Relaxed surfaces of AgAuV2O6 (Cmcm)

Miller indices refer to the conventional cell with roughly a = 12.8 Å, b = 8.8 Å, c = 5.8 Å. A slab's termination, or an adsorbate's site, needn't be the most stable one. Unless it was free, the lattice is the bulk crystal's, which may come from another functional.

A (010) slab (4 Ag, 4 Au, 24 O and 8 V atoms), relaxed in r2SCAN+U:
40
Lattice="5.8063 0 0 0 12.7797 0 0 0 23.8051" pbc="T T F"
O 4.361 2.007 7.227
Au 4.366 0.026 7.314
O 4.367 10.824 7.285
O 4.355 4.368 8.512
O 4.366 8.467 8.574
V 4.353 2.744 8.738
V 4.348 10.091 8.798
Ag 4.374 6.413 8.891
O 0.001 2.235 9.636
O 2.879 2.238 9.612
O 2.869 10.595 9.664
O 5.792 10.612 9.709
V 1.449 2.758 10.502
O 1.442 4.387 10.643
V 1.439 10.114 10.58
Ag 1.423 6.437 10.775
O 1.432 8.491 10.779
O 4.329 4.353 11.734
Au 4.327 6.349 11.746
O 4.328 8.344 11.745
Au 1.468 0.067 12.078
O 1.458 2.063 12.058
O 1.469 10.852 12.118
O 4.364 2.017 13.134
O 4.366 10.69 13.109
Ag 4.374 12.743 13.055
V 4.358 3.644 13.286
V 4.352 9.065 13.29
O 0.003 4.165 14.144
O 2.93 4.151 14.191
O 0 8.558 14.155
O 2.922 8.575 14.198
Ag 1.42 12.739 14.93
V 1.45 3.64 15.048
V 1.443 9.07 15.07
O 1.433 2.013 15.259
O 1.43 10.693 15.305
Au 1.429 6.345 16.514
O 1.427 4.363 16.566
O 1.428 8.326 16.577

A (010) slab (4 Ag, 4 Au, 24 O and 8 V atoms), relaxed in r2SCAN+U with the first 12 atoms held:
40
Lattice="5.8063 0 0 0 12.7797 0 0 0 23.8051" pbc="T T F"
O 4.366 2.139 5.97
Au 4.359 0.159 6.077
O 4.354 10.958 6.067
O 4.373 4.496 7.265
O 4.369 8.597 7.34
V 4.364 2.872 7.485
V 4.353 10.218 7.575
Ag 4.384 6.541 7.662
O 0.026 2.359 8.362
O 2.886 2.369 8.352
O 2.886 10.706 8.469
O 5.804 10.729 8.483
V 1.457 2.935 9.217
O 1.448 4.572 9.273
V 1.443 10.281 9.392
Ag 1.426 6.614 9.559
O 1.429 8.674 9.695
O 4.345 4.135 10.503
Au 4.337 6.129 10.492
O 4.332 8.119 10.452
Au 1.461 0.302 10.831
O 1.463 2.297 10.8
O 1.456 11.092 10.891
O 4.357 10.526 11.67
Ag 4.368 12.586 11.769
O 4.36 1.853 12.017
V 4.346 8.917 11.957
V 4.353 3.489 12.084
O 5.785 4.059 12.94
O 2.905 8.482 12.879
O 5.792 8.462 12.861
O 2.925 4.051 12.954
Ag 1.42 12.641 13.66
V 1.446 3.54 13.816
V 1.436 8.969 13.772
O 1.438 1.914 14.024
O 1.421 10.59 14.01
Au 1.438 6.242 15.248
O 1.44 4.261 15.335
O 1.431 8.223 15.278
